Relaxed point defects in Cd3Se2S (Cc)

Each is one defect in a periodic cell, named by the atoms that it adds and removes. Nearby atoms may have rearranged, and its site needn't be the most stable one. Unless it was free, the lattice is the bulk crystal's, which may come from another functional.

One interstitial H atom (Cd24HS8Se16, charge +1), relaxed in HSE06:
49
Lattice="-6.1317 6.3831 6.943 -6.1317 -6.3831 6.943 8.6005 6.3831 6.9444" pbc="T T T"
Cd -1.195 -0.988 3.467
Cd -1.255 3.145 3.568
S -2.433 1.043 4.35
Se 1.235 3.166 4.405
Cd -2.382 1.161 6.849
Cd -6.123 3.296 6.987
Cd 1.225 3.27 7.042
Cd -2.378 5.317 7.02
Cd 5.038 5.315 7.053
S 0.022 5.347 7.833
Se 0.049 1.07 7.866
Se -3.653 3.182 7.876
Se 3.72 3.186 7.855
S 7.425 5.343 7.872
S -3.276 -1.034 8.02
H -2.021 -1.023 8.513
Cd -0.006 5.385 10.358
Cd -7.291 1.055 10.525
Cd 0.065 1.073 10.504
Cd -3.661 3.126 10.512
Cd 3.668 3.063 10.478
Cd -3.563 7.432 10.515
Cd 3.767 7.501 10.487
Cd -0.033 9.496 10.505
Cd -3.743 -1.002 10.662
Se -8.589 -1.066 11.329
S 2.472 1.02 11.317
Se -8.565 3.23 11.28
Se -1.17 3.231 11.338
Se -4.868 5.311 11.337
Se 2.504 5.31 11.252
S -1.174 7.409 11.344
Se 2.474 9.614 11.315
Se -1.202 -1.069 11.359
S -4.903 1.087 11.362
Cd 2.486 0.965 13.842
Cd 1.978 5.31 13.751
Cd -4.902 1.014 13.912
Cd -8.532 3.108 13.87
Cd -1.245 7.412 13.888
Cd -1.262 3.232 13.971
Cd -4.79 5.32 13.964
Se -2.424 1.047 14.804
Se -9.8 1.053 14.821
Se 1.259 3.102 14.815
Se -6.08 3.181 14.814
S -2.393 5.342 14.792
Se 1.255 7.509 14.824
Cd -2.457 5.38 17.325

One interstitial H atom (Cd24HS8Se16, atomic moments summing to 0.6 μB), relaxed in HSE06:
49
Lattice="-6.1317 6.3831 6.943 -6.1317 -6.3831 6.943 8.6005 6.3831 6.9444" pbc="T T T"
Cd -1.248 -1.013 3.477
Cd -1.2 3.12 3.583
S -2.428 1.045 4.382
Se 1.287 3.25 4.425
Cd -2.497 0.984 6.922
Cd -6.115 -5.39 6.987
Cd -2.47 -3.121 7.006
Cd -6.053 -1.08 7.05
Cd -6.146 3.261 7.018
Cd -2.374 5.318 7.039
Cd 5.032 5.364 6.971
Cd 1.232 3.279 7.079
Se 0.013 1.041 7.795
Se 3.765 3.203 7.827
S -3.656 -1.053 7.876
Se -3.646 3.161 7.857
S 7.405 5.335 7.872
S 0.024 5.359 7.879
H 1.348 2.81 9.488
Cd -3.648 -0.98 10.426
Cd 0.174 1.188 10.444
Cd -0.008 5.429 10.428
Cd -7.291 1.081 10.51
Cd -3.694 3.112 10.492
Cd 3.623 3.125 10.468
Cd 3.773 7.447 10.492
Cd -3.601 7.473 10.536
Cd -0.016 9.556 10.493
Se -8.548 -1.076 11.346
Se -1.15 -0.972 11.287
S -4.886 1.047 11.337
Se -8.592 3.218 11.322
Se -1.203 3.257 11.349
Se -4.887 5.312 11.317
S -1.192 7.474 11.345
Se 2.491 9.592 11.327
S 2.544 1.009 11.383
Se 2.474 5.327 11.353
Cd -4.904 1 13.88
Cd -4.796 5.279 13.95
Cd -1.204 7.385 13.887
Cd -1.219 3.268 13.987
Se -9.773 1.075 14.838
Se -2.425 1.075 14.8
Se -6.104 3.163 14.795
Se 1.275 3.157 14.829
S -2.411 5.352 14.812
Se 1.269 7.451 14.815
Cd -2.418 5.359 17.359

One interstitial H atom (Cd24HS8Se16, charge -1), relaxed in HSE06:
49
Lattice="-6.1317 6.3831 6.943 -6.1317 -6.3831 6.943 8.6005 6.3831 6.9444" pbc="T T T"
Cd -1.291 -1.05 3.49
Cd -1.12 3.107 3.627
S -2.437 1.049 4.354
Se 1.327 3.247 4.554
Cd -2.537 0.936 6.892
Cd 5.082 5.379 6.856
Cd -6.093 -5.398 7.021
Cd -2.465 -3.13 6.968
Cd -6.157 3.256 7.008
Cd -2.394 5.314 7.035
Cd -6.057 -1.101 7.099
Cd 1.265 3.217 7.344
Se -0.056 0.949 7.701
Se 3.893 3.213 7.733
Se -3.656 3.139 7.841
S -3.663 -1.09 7.906
S 7.415 5.33 7.883
S -0.003 5.371 7.857
H 1.38 3.046 9.538
Cd 0.334 1.454 10.3
Cd 3.403 3.127 10.35
Cd 0.038 5.345 10.405
Cd -3.603 -1.019 10.472
Cd -7.328 1.107 10.538
Cd -3.723 3.097 10.481
Cd 3.761 7.459 10.484
Cd -0.064 9.588 10.502
Cd -3.593 7.49 10.577
Se -1.069 -0.848 11.19
Se -8.535 -1.097 11.341
S -4.904 1.022 11.321
Se -8.709 3.212 11.291
Se -4.909 5.305 11.285
S -1.161 7.439 11.308
Se 2.464 9.591 11.315
Se -1.273 3.273 11.401
Se 2.49 5.375 11.415
S 2.592 0.96 11.454
Cd -1.172 7.357 13.843
Cd -4.903 0.983 13.865
Cd -4.809 5.249 13.922
Cd -1.248 3.259 14.026
Se -2.424 1.036 14.791
Se -6.106 3.136 14.788
S -2.422 5.361 14.819
Se 1.28 7.441 14.838
Se -9.755 1.08 14.873
Se 1.26 3.139 14.865
Cd -2.417 5.354 17.375
